Relaxed structures from a DFT study of gaseous CoF2; name: cobalt difluoride

They can include metastable forms and fragments. An ion may have rearranged or come apart. Learned potentials proposed many of the starting structures.

The neutral form of CoF2 (1 Co and 2 F atoms, quartet), relaxed in ωB97X-D3(BJ):
3
pbc="F F F"
Co 0 0 0
F 1.629 -0.148 0.597
F -1.629 0.148 -0.597

The cation of CoF2 (1 Co and 2 F atoms, charge +1, quintet), relaxed in ωB97X-D3(BJ):
3
pbc="F F F"
Co 0.007 0.002 -0.017
F 1.55 -0.156 0.578
F -1.557 0.155 -0.561

The anion of CoF2 (1 Co and 2 F atoms, charge -1, triplet), relaxed in ωB97X-D3(BJ):
3
pbc="F F F"
Co 0 0 0
F 1.543 0.739 -0.606
F -1.544 -0.739 0.606
